Relaxed structures from a DFT study of interstitial H in a stack of amorphous Al2O3 between Mo(110) electrodes

They can include metastable forms and reference structures, such as a clean host or a free molecule. Learned potentials proposed many of the starting structures, and made any amorphous part.

A periodic cell (Al66HMo80O99), relaxed in r2SCAN:
246
Lattice="10.3305 0 0 -0.961 10.8722 0 0.2817 -0.5914 27.2371" pbc="T T T"
Mo 1.268 0.753 0.03
Mo 8.751 4.208 0.013
Mo 3.212 8.23 0.015
Mo 8.327 9.554 0.024
Mo 8.947 1.427 0.075
Mo 3.648 2.829 0.073
Mo 6.098 4.965 0.094
Mo 0.83 6.166 0.06
Mo 8.566 6.859 0.076
Mo 5.469 10.552 0.063
Mo 7.033 8.648 2.146
Mo 7.78 0.5 2.206
Mo 5.106 1.183 2.19
Mo 2.486 1.83 2.166
Mo -0.131 2.514 2.202
Mo 7.523 3.175 2.209
Mo 4.888 3.895 2.177
Mo 2.265 4.54 2.185
Mo -0.347 5.176 2.197
Mo 7.306 5.942 2.215
Mo 4.632 6.6 2.207
Mo 2.001 7.236 2.182
Mo -0.626 7.929 2.212
Mo 4.383 9.329 2.169
Mo 1.772 9.978 2.157
Mo -0.853 10.65 2.211
Mo 3.925 0.139 4.405
Mo 1.301 0.78 4.435
Mo 8.971 1.477 4.437
Mo 6.329 2.178 4.415
Mo 3.681 2.844 4.425
Mo 1.054 3.493 4.397
Mo 8.737 4.203 4.426
Mo 6.088 4.884 4.428
Mo 3.448 5.551 4.418
Mo 0.814 6.23 4.407
Mo 8.485 6.929 4.386
Mo 5.835 7.618 4.424
Mo 3.201 8.295 4.421
Mo 0.583 8.947 4.429
Mo 8.246 9.644 4.438
Mo 5.608 10.324 4.41
Mo 5.151 1.124 6.641
Mo -0.137 2.506 6.647
Mo 2.26 4.565 6.644
Mo -0.37 5.189 6.577
Mo 7.269 5.885 6.626
Mo 4.655 6.625 6.624
Mo -0.618 7.932 6.636
Mo 7.029 8.647 6.64
Mo -0.87 10.66 6.642
Mo 7.78 0.478 6.671
Mo 2.494 1.83 6.676
Mo 7.565 3.198 6.66
Mo 4.904 3.856 6.691
Mo 2.002 7.248 6.661
Mo 4.386 9.306 6.652
Mo 1.766 9.953 6.678
Mo 8.528 6.862 8.65
Mo 3.894 0.104 8.825
Mo 9.151 1.464 8.798
Mo 3.733 2.773 8.821
Mo 3.374 5.465 8.753
Mo 5.787 7.579 8.754
Mo 0.522 8.989 8.795
Mo 1.359 0.727 8.904
Mo 6.27 2.106 8.928
Mo 0.97 3.631 8.867
Mo 8.788 4.238 8.851
Mo 5.982 4.948 8.876
Mo 0.693 6.284 8.93
Mo 3.2 8.141 8.871
Mo 5.635 10.384 8.923
Mo 8.245 9.616 8.963
O 7.179 3.713 9.979
O 2.701 4.032 10.236
O 9.798 3.05 10.27
O 1.326 7.688 10.419
O 4.352 7.766 10.806
O 3.967 -0.225 11.031
Al 7.816 0.521 11.025
O 1.165 1.028 11.04
Al 8.257 7.76 11.047
Al 4.968 1.401 11.141
Al 9.465 10.443 11.124
O 5.526 5.011 11.227
Al 4.435 9.527 11.203
Al 6.912 3.997 11.73
Al 5.327 6.633 11.71
O 3.457 1.968 11.939
O 7.969 2.184 11.879
Al 2.566 3.442 11.884
Al 2.523 0.35 11.983
Al 9.559 3.191 12.145
O 8.53 4.707 12.13
O 6.929 7.297 12.126
Al 0.79 8.024 12.086
O 0.469 9.732 12.164
O 9.058 -0.126 12.294
O 9.504 7.326 12.376
O 0.935 3.652 12.546
O 5.864 1.048 12.749
O 4.029 9.463 12.982
Al 8.971 5.888 13.334
O 6.267 3.505 13.363
O 3.223 4.156 13.392
O 4.88 6.922 13.439
O 1.831 7.625 13.535
Al 7.362 2.064 13.578
O 2.946 0.225 13.756
Al 4.752 0.254 13.868
Al 6.596 7.385 13.91
Al 3.576 8.042 13.858
O 9.012 2.863 13.975
Al 7.898 10.353 13.976
Al 4.727 3.671 14.229
Al 1.551 4.347 14.178
O 0.123 5.601 14.251
O 7.005 8.955 14.349
O 7.621 6.051 14.486
O 7.728 0.698 14.69
O 10.402 -0.302 14.916
Al 1.153 6.817 15.05
Al 1.851 -0.11 15.081
O 4.541 2.114 15.075
O 0.973 3.167 15.306
O 5.111 4.989 15.361
O 2.364 5.584 15.373
O 4.326 10.436 15.377
O 3.713 7.864 15.623
Al 9.502 3.225 15.659
O 1.607 9.372 15.92
Al 3.919 6.118 16.03
Al 6.889 -0.078 16.083
Al 6.784 5.305 16.061
O 7.856 3.789 16.238
O 2.036 1.168 16.281
Al 3.727 1.6 16.548
Al 9.83 -0.031 16.594
O 6.505 6.979 16.639
Al 3.446 9.442 16.638
O 0.396 7.096 16.654
O 7.398 9.939 16.761
O 9.698 1.732 16.863
Al 1.398 2.776 17.061
O 6.674 1.266 17.225
O 0.172 4.14 17.323
Al 0.762 8.675 17.411
Al 6.61 8.479 17.461
O 4.17 0.264 17.598
O 3.177 2.937 17.634
Al 6.9 2.969 17.65
O 5.138 9.512 17.562
O -0.357 10.031 17.629
O 6.079 4.526 17.709
O 3.937 6.164 17.759
Al 0.243 5.768 17.91
O 2.532 8.667 18.115
Al 5.716 0.333 18.584
Al 9.577 2.015 18.621
Al 5.208 5.513 18.915
O 9.103 5.974 18.865
H 8.137 7.345 18.925
O 0.911 2.375 19.049
O 8.205 3.076 18.951
O 1.566 6.217 19.049
Al 3.167 7.178 18.989
O 7.421 8.041 19.071
O 5.519 2.257 19.186
O 0.188 8.383 19.198
O 9.437 0.403 19.299
Al 3.901 2.952 19.254
Al -0.602 9.964 19.488
Al 8.209 4.721 19.624
Al 2.262 9.753 19.6
O 4.891 7.191 19.756
O 6.949 0.435 19.909
O 3.872 4.603 19.863
O 3.823 10.321 19.929
O 1.883 -0.066 19.995
O 6.57 5.15 20.097
Al 0.858 7.174 20.401
Al 1.572 1.606 20.501
Al 6.419 7.706 20.607
O 2.309 8.279 20.605
O 3.251 2.094 20.689
Al 8.463 -0.056 20.757
Al 6.474 1.902 20.828
O 6.411 9.352 21.247
O 9.065 9.939 21.237
O 9.011 4.52 21.264
Al 4.776 10.096 21.381
O 8.175 1.714 21.525
Al 3.192 5.045 21.457
O 5.681 3.278 21.649
O -0.409 7.451 21.619
O 1.943 6.219 21.672
O 7.242 6.644 21.842
O 0.555 2.027 21.936
Al 6.138 5.005 21.921
O 5.437 0.854 22.122
Al 9.314 2.923 22.093
Al 8.917 6.129 22.108
O 4.58 5.854 22.159
Al 4.198 2.429 22.262
Al 2.682 7.764 22.387
O 4.037 8.904 22.439
O 2.917 3.728 22.576
Al -0.425 9.083 22.637
O 1.24 8.331 23.449
O 1.409 -0.265 23.454
Al 0.699 1.325 23.674
O 9.224 3.493 23.74
O 8.416 8.883 23.67
O 6.166 4.735 23.75
O 8.873 6.126 23.849
O 5.805 10.236 23.924
O 4.402 2.166 24.01
Al 4.796 5.994 23.98
O 5.893 7.416 23.993
Al 5.526 0.713 24.072
O 9.315 0.955 24.054
O 3.343 7.177 24.077
Al 7.629 7.345 24.221
Al 4.654 8.788 24.202
Al 2.362 3.967 24.293
Al 7.517 10.293 24.288
O 1.149 5.326 24.391
O 3.36 10.226 24.62
O 6.749 1.971 24.669
O 1.472 2.511 24.698
Al 1.549 9.836 24.748
Al 5.497 3.422 24.864
O 3.905 4.673 24.891
Al 9.733 4.875 24.889
Al 1.678 7.034 24.897
Al 8.478 2.373 24.99
O 7.773 7.448 25.983
O 4.97 8.469 26.015
O 7.514 10.157 26.024
Mo 4.163 -0.353 27.125
Mo 1.283 2.828 27.07
Mo 3.757 5 27.124
Mo 0.887 8.401 27.136
Mo 6.57 1.711 27.175
Mo 6.101 7.043 27.223

A periodic cell (Al66HMo80O99), relaxed in r2SCAN:
246
Lattice="10.3305 0 0 -0.961 10.8722 0 0.2817 -0.5914 27.2371" pbc="T T T"
Mo 1.248 0.708 0.017
Mo 8.731 4.18 0.019
Mo 8.53 6.843 0.043
Mo 3.174 8.173 0.01
Mo 8.927 1.407 0.058
Mo 3.625 2.792 0.074
Mo 6.094 4.953 0.098
Mo 0.807 6.13 0.056
Mo 5.451 10.554 0.052
Mo 7.016 8.63 2.124
Mo 1.755 9.954 2.149
Mo 7.768 0.488 2.196
Mo 5.091 1.168 2.191
Mo 2.475 1.805 2.16
Mo -0.145 2.495 2.195
Mo 7.512 3.164 2.207
Mo 4.876 3.88 2.176
Mo 2.253 4.52 2.184
Mo -0.365 5.163 2.189
Mo 7.289 5.93 2.203
Mo 4.622 6.588 2.203
Mo 1.992 7.212 2.188
Mo -0.644 7.916 2.202
Mo 4.368 9.319 2.159
Mo -0.875 10.639 2.206
Mo 3.918 0.126 4.405
Mo 1.292 0.766 4.432
Mo 8.961 1.467 4.433
Mo 6.321 2.165 4.414
Mo 3.673 2.833 4.425
Mo 1.046 3.482 4.394
Mo 8.725 4.194 4.427
Mo 6.077 4.875 4.428
Mo 3.443 5.54 4.42
Mo 0.802 6.222 4.411
Mo 8.472 6.92 4.385
Mo 5.828 7.607 4.42
Mo 3.193 8.283 4.423
Mo 0.571 8.935 4.428
Mo 8.235 9.632 4.435
Mo 5.601 10.312 4.407
Mo 5.148 1.117 6.634
Mo -0.138 2.5 6.648
Mo 2.258 4.56 6.645
Mo -0.375 5.188 6.586
Mo 7.266 5.891 6.641
Mo 4.655 6.623 6.635
Mo -0.628 7.924 6.649
Mo 7.023 8.645 6.647
Mo -0.876 10.653 6.636
Mo 7.779 0.47 6.673
Mo 2.493 1.825 6.673
Mo 7.562 3.196 6.659
Mo 4.902 3.853 6.69
Mo 1.997 7.239 6.667
Mo 4.391 9.291 6.661
Mo 1.764 9.941 6.683
Mo 8.523 6.875 8.683
Mo 3.902 0.105 8.819
Mo 9.161 1.465 8.796
Mo 3.735 2.767 8.82
Mo 3.38 5.468 8.762
Mo 5.774 7.574 8.795
Mo 0.515 8.993 8.795
Mo 1.36 0.723 8.907
Mo 6.289 2.119 8.917
Mo 0.977 3.629 8.87
Mo 8.79 4.241 8.86
Mo 5.987 4.957 8.895
Mo 0.696 6.283 8.932
Mo 3.199 8.11 8.905
Mo 5.648 10.405 8.927
Mo 8.239 9.599 8.98
O 7.177 3.712 9.993
O 2.714 4.037 10.226
O 9.814 3.055 10.263
O 1.385 7.718 10.393
O 4.505 7.77 10.846
O 3.984 -0.231 10.987
O 1.189 1.018 11.004
Al 7.823 0.557 11.064
Al 4.995 1.395 11.126
Al 9.482 10.442 11.137
O 5.564 5.087 11.221
Al 8.254 7.738 11.158
Al 4.47 9.535 11.226
Al 6.954 4.071 11.743
O 3.475 1.969 11.873
O 8.01 2.208 11.885
Al 2.612 3.457 11.89
Al 5.42 6.669 11.886
Al 2.548 0.354 11.97
O 8.583 4.74 12.13
Al 0.857 8.033 12.088
O 0.505 9.736 12.134
Al 9.596 3.218 12.172
O 9.084 -0.097 12.281
O 7.044 7.176 12.305
O 9.587 7.329 12.356
O 0.985 3.641 12.54
O 5.88 1.073 12.708
O 4.026 9.52 12.963
O 6.296 3.527 13.329
O 3.289 4.143 13.385
Al 9.008 5.928 13.361
O 1.893 7.657 13.519
Al 7.416 2.128 13.6
O 4.917 6.976 13.585
O 2.941 0.277 13.739
Al 4.755 0.354 13.884
Al 3.604 8.137 13.899
O 9.057 2.905 13.973
Al 7.906 10.396 13.979
Al 1.599 4.349 14.193
O 0.215 5.631 14.207
Al 4.795 3.696 14.252
Al 6.629 7.35 14.328
O 7.049 8.979 14.253
O 7.783 6.016 14.631
O 7.718 0.74 14.679
O 10.395 -0.226 14.899
O 4.561 2.111 15.05
Al 1.251 6.817 15.049
Al 1.84 -0.064 15.079
O 0.983 3.188 15.316
O 2.47 5.581 15.324
O 4.346 10.443 15.334
O 5.254 4.987 15.357
O 3.649 7.91 15.649
Al 9.513 3.262 15.685
Al 4.053 6.161 15.908
O 1.623 9.419 15.884
Al 6.876 -0.046 16.085
O 7.805 3.663 16.196
Al 6.93 5.304 16.233
O 2.029 1.203 16.27
O 6.389 7.156 16.344
Al 3.699 1.661 16.541
Al 9.803 0.01 16.598
Al 3.429 9.521 16.632
O 0.497 7.086 16.656
O 7.383 9.944 16.675
O 9.726 1.779 16.895
Al 1.325 2.759 17.107
O 6.719 1.232 17.294
O 0.175 4.217 17.29
Al 0.791 8.697 17.367
O 4.191 0.325 17.536
Al 6.592 8.539 17.475
O 5.1 9.542 17.54
O -0.335 10.044 17.536
O 4.081 6.162 17.628
O 3.129 2.933 17.677
Al 6.928 2.938 17.651
O 5.973 4.399 17.743
H 8.069 5.64 17.749
Al 0.434 5.785 17.966
O 2.54 8.738 18.128
Al 5.656 0.294 18.62
Al 9.459 1.955 18.692
Al 3.275 7.218 18.742
O 8.202 3.174 18.935
Al 5.176 5.475 18.898
O 1.806 6.319 19.003
O 9.294 0.262 19.125
O 0.79 2.392 19.072
O 0.243 8.428 19.115
O 7.207 8.434 19.156
O 5.517 2.128 19.26
Al 3.933 2.9 19.259
Al 8.304 4.957 19.396
Al -0.608 9.975 19.376
O 9.779 5.926 19.451
O 4.741 7.167 19.743
Al 2.101 9.706 19.703
O 3.932 4.555 19.845
O 1.786 0.021 19.93
O 3.693 10.276 19.938
O 6.876 0.23 20.012
O 6.656 5.552 20.019
Al 0.749 7.102 20.327
Al 7.325 10.035 20.271
Al 1.521 1.661 20.499
Al 6.354 7.476 20.552
O 3.212 2.105 20.692
Al 6.52 1.829 20.865
O 1.884 8.503 20.917
O 8.964 9.78 21.062
O 8.769 4.542 21.32
Al 3.258 5.112 21.401
O 6.225 9.072 21.36
Al 4.713 10.038 21.358
O 8.106 1.864 21.53
O 5.704 3.304 21.59
O 1.98 6.239 21.648
O -0.403 7.437 21.695
O 0.518 2.09 21.939
Al 6.265 4.97 21.963
O 5.396 0.841 22.128
Al 9.239 2.986 22.056
O 4.682 5.831 22.135
Al 8.937 6.106 22.123
O 7.245 6.643 22.062
Al 4.212 2.46 22.208
Al 2.527 7.816 22.419
O 2.957 3.785 22.539
O 3.896 8.946 22.51
Al -0.52 9.068 22.516
O 1.339 -0.278 23.362
Al 0.639 1.334 23.613
O 8.364 8.883 23.625
O 1.178 8.298 23.655
O 9.237 3.47 23.767
O 6.162 4.697 23.811
Al 4.767 5.965 23.943
O 8.918 6.114 23.888
Al 5.472 0.701 24.022
O 4.372 2.179 23.978
O 5.734 10.218 23.971
O 9.283 0.933 24.091
O 3.309 7.126 24.087
Al 7.576 7.298 24.075
O 5.822 7.394 24.087
Al 2.368 3.924 24.225
Al 4.597 8.761 24.197
Al 7.463 10.272 24.241
O 1.158 5.272 24.437
O 6.694 1.936 24.733
O 1.472 2.475 24.682
Al 1.463 9.86 24.685
O 3.279 10.265 24.69
Al 5.445 3.397 24.862
O 3.881 4.646 24.914
Al 9.732 4.85 24.872
Al 1.674 6.978 24.907
Al 8.442 2.347 24.951
O 7.749 7.424 25.926
O 4.885 8.495 26.043
O 7.487 10.145 26.006
Mo 1.274 2.794 27.047
Mo 4.141 -0.376 27.069
Mo 3.745 4.981 27.116
Mo 6.55 1.695 27.162
Mo 6.085 7.04 27.183
Mo 0.846 8.365 27.19
Mo 8.58 8.93 27.218

A periodic cell (Al66HMo80O99), relaxed in r2SCAN:
246
Lattice="10.3305 0 0 -0.961 10.8722 0 0.2817 -0.5914 27.2371" pbc="T T T"
Mo 1.259 0.755 0.021
Mo 8.943 1.441 0.048
Mo 8.739 4.213 0.003
Mo 0.83 6.167 0.046
Mo 3.207 8.23 0.015
Mo 8.325 9.57 0.005
Mo 5.476 10.569 0.047
Mo 3.643 2.83 0.058
Mo 6.103 4.975 0.09
Mo 8.561 6.87 0.07
Mo 7.034 8.654 2.137
Mo 7.783 0.505 2.193
Mo 5.109 1.188 2.182
Mo 2.492 1.833 2.156
Mo -0.129 2.519 2.19
Mo 7.53 3.18 2.2
Mo 4.891 3.898 2.169
Mo 2.269 4.542 2.175
Mo -0.342 5.182 2.185
Mo 7.31 5.945 2.209
Mo 4.637 6.603 2.202
Mo 2.004 7.238 2.174
Mo -0.625 7.935 2.202
Mo 4.386 9.337 2.158
Mo 1.774 9.982 2.151
Mo -0.855 10.66 2.202
Mo 3.93 0.14 4.398
Mo 1.305 0.781 4.427
Mo 8.976 1.478 4.431
Mo 6.335 2.175 4.407
Mo 3.687 2.842 4.418
Mo 1.061 3.491 4.388
Mo 8.744 4.199 4.417
Mo 6.094 4.88 4.42
Mo 3.456 5.548 4.408
Mo 0.819 6.228 4.395
Mo 8.492 6.928 4.376
Mo 5.84 7.619 4.414
Mo 3.207 8.294 4.413
Mo 0.587 8.948 4.418
Mo 8.25 9.645 4.429
Mo 5.613 10.325 4.4
Mo 5.159 1.118 6.635
Mo -0.127 2.5 6.644
Mo 2.269 4.558 6.636
Mo -0.358 5.183 6.566
Mo 7.278 5.877 6.609
Mo 4.667 6.615 6.616
Mo 2.01 7.244 6.648
Mo -0.609 7.929 6.623
Mo 7.038 8.644 6.627
Mo 4.394 9.302 6.642
Mo -0.863 10.656 6.637
Mo 7.788 0.475 6.665
Mo 2.502 1.825 6.673
Mo 7.574 3.194 6.655
Mo 4.915 3.847 6.688
Mo 1.772 9.953 6.668
Mo 8.534 6.849 8.625
Mo 3.38 5.456 8.739
Mo 5.798 7.562 8.74
Mo 3.902 0.092 8.822
Mo 9.16 1.454 8.798
Mo 3.742 2.763 8.82
Mo 8.805 4.228 8.847
Mo 3.201 8.139 8.842
Mo 0.53 8.979 8.786
Mo 1.366 0.715 8.909
Mo 6.275 2.089 8.93
Mo 0.984 3.625 8.87
Mo 5.994 4.923 8.881
Mo 0.703 6.271 8.921
Mo 5.648 10.37 8.912
Mo 8.258 9.608 8.958
O 7.209 3.692 9.97
O 2.727 4.035 10.234
O 9.814 3.039 10.277
O 1.331 7.671 10.411
O 4.357 7.72 10.744
Al 7.832 0.494 11.026
O 1.163 0.997 11.046
Al 8.307 7.716 11.013
Al 4.45 9.477 11.148
Al 9.47 10.412 11.143
O 3.031 10.616 11.051
Al 4.988 1.372 11.152
O 5.532 4.914 11.216
Al 5.349 6.561 11.599
Al 6.937 3.923 11.737
O 3.462 1.948 11.906
O 7.966 2.16 11.884
Al 2.63 3.45 11.889
Al 2.538 0.339 11.978
O 6.949 7.239 12.042
Al 0.799 7.999 12.077
Al 9.597 3.165 12.154
O 8.539 4.67 12.164
O 0.491 9.708 12.177
O 9.057 -0.156 12.311
O 9.519 7.294 12.385
O 0.987 3.649 12.537
O 5.866 1.006 12.777
O 4.072 9.347 12.953
O 4.891 6.841 13.322
O 6.307 3.474 13.399
O 3.29 4.12 13.419
Al 8.971 5.865 13.354
O 1.839 7.553 13.513
Al 7.388 2.022 13.603
O 3.015 0.189 13.745
Al 4.806 0.059 13.798
Al 6.58 7.365 13.783
Al 3.594 7.917 13.811
O 9.079 2.78 13.958
Al 7.9 10.307 13.999
Al 1.606 4.289 14.178
Al 4.8 3.708 14.312
O 0.113 5.523 14.273
O 6.936 8.924 14.303
O 7.625 6.126 14.514
O 7.734 0.658 14.73
O 9.492 10.493 14.887
Al 1.134 6.764 15.028
Al 1.918 -0.189 15.071
O 4.64 2.291 15.323
O 1.063 3.075 15.279
O 5.206 5.13 15.345
O 2.383 5.569 15.348
O 4.299 10.487 15.412
Al 9.601 3.193 15.625
O 3.845 7.824 15.574
O 1.675 9.255 15.872
Al 3.911 6.091 16.034
Al 6.907 -0.151 16.134
O 7.934 3.812 16.142
Al 6.862 5.338 16.103
O 2.128 1.077 16.276
Al 9.903 -0.108 16.576
Al 3.794 1.544 16.642
O 0.405 7.007 16.646
Al 3.516 9.371 16.63
O 7.468 9.869 16.709
O 9.774 1.666 16.806
Al 1.421 2.657 17.068
O 6.903 6.835 17.108
O 6.74 1.206 17.318
O 0.265 4.08 17.264
Al 0.825 8.574 17.387
Al 7.032 2.956 17.478
O 5.209 9.462 17.497
Al 6.736 8.493 17.62
O -0.228 9.971 17.562
O 4.202 0.179 17.735
O 6.036 4.37 17.656
O 3.969 6.117 17.747
O 3.144 2.816 17.757
Al 0.294 5.674 17.896
O 2.592 8.588 18.083
H 8.315 6.266 18.277
Al 9.543 1.833 18.579
Al 5.789 0.391 18.716
O 8.988 5.717 18.742
O 8.286 3.011 18.751
Al 5.257 5.415 18.886
O 0.841 2.244 19.049
Al 3.2 7.108 19.012
O 9.399 0.186 19.119
O 1.565 6.146 19.064
O 0.152 8.238 19.117
O 7.304 8.553 19.31
O 5.458 2.117 19.356
Al 3.872 2.893 19.366
Al -0.516 9.865 19.404
Al 2.433 9.809 19.495
O 4.928 7.091 19.734
O 1.944 -0.147 19.945
Al 8.225 4.394 19.861
O 3.85 4.583 19.865
O 4.002 10.25 19.985
O 6.59 5.015 20.096
O 7.095 0.475 20.232
Al 0.905 7.181 20.398
Al 7.443 10.122 20.361
Al 1.501 1.505 20.501
O 2.355 8.294 20.529
Al 6.379 7.645 20.631
O 3.14 2.049 20.776
Al 6.407 2.015 20.953
O 9.087 9.896 21.139
O 9.484 4.797 21.174
O 7.92 2.911 21.256
Al 3.209 5.049 21.48
O 6.338 9.193 21.474
Al 4.848 10.155 21.529
O -0.334 7.554 21.625
O 5.401 3.323 21.695
O 1.986 6.269 21.676
O 7.277 6.567 21.796
O 0.445 2.023 21.895
Al 6.124 4.945 21.93
Al 9.427 3.213 22.056
Al 8.989 6.241 22.085
O 5.415 0.913 22.221
O 4.599 5.883 22.158
Al 4.042 2.424 22.349
Al 2.671 7.82 22.378
O 3.951 9.003 22.506
O 2.813 3.769 22.618
Al -0.431 9.141 22.604
O 1.359 -0.208 23.427
O 1.245 8.392 23.475
Al 0.605 1.37 23.643
O 8.402 8.931 23.637
O 9.253 3.577 23.747
O 6.167 4.749 23.767
O 8.896 6.201 23.832
O 9.204 1.014 23.965
Al 4.803 6.027 23.965
O 5.895 7.454 23.976
O 5.745 10.273 23.961
Al 5.466 0.753 24.15
O 4.306 2.188 24.098
O 3.348 7.209 24.083
Al 7.629 7.39 24.21
Al 4.62 8.803 24.225
Al 7.471 10.325 24.247
Al 2.327 3.994 24.349
O 1.143 5.381 24.433
O 6.7 2.033 24.663
O 1.405 2.529 24.685
Al 1.497 9.881 24.743
O 3.314 10.261 24.699
Al 8.435 2.435 24.949
Al 5.449 3.464 24.872
O 3.897 4.716 24.887
Al 9.721 4.953 24.897
Al 1.687 7.084 24.897
O 7.77 7.465 25.973
O 4.967 8.471 26.021
O 7.525 10.176 25.989
Mo 4.161 -0.346 27.102
Mo 1.276 2.827 27.055
Mo 3.762 5.007 27.116
Mo 0.88 8.41 27.143
Mo 6.573 1.718 27.172
Mo 6.103 7.052 27.219
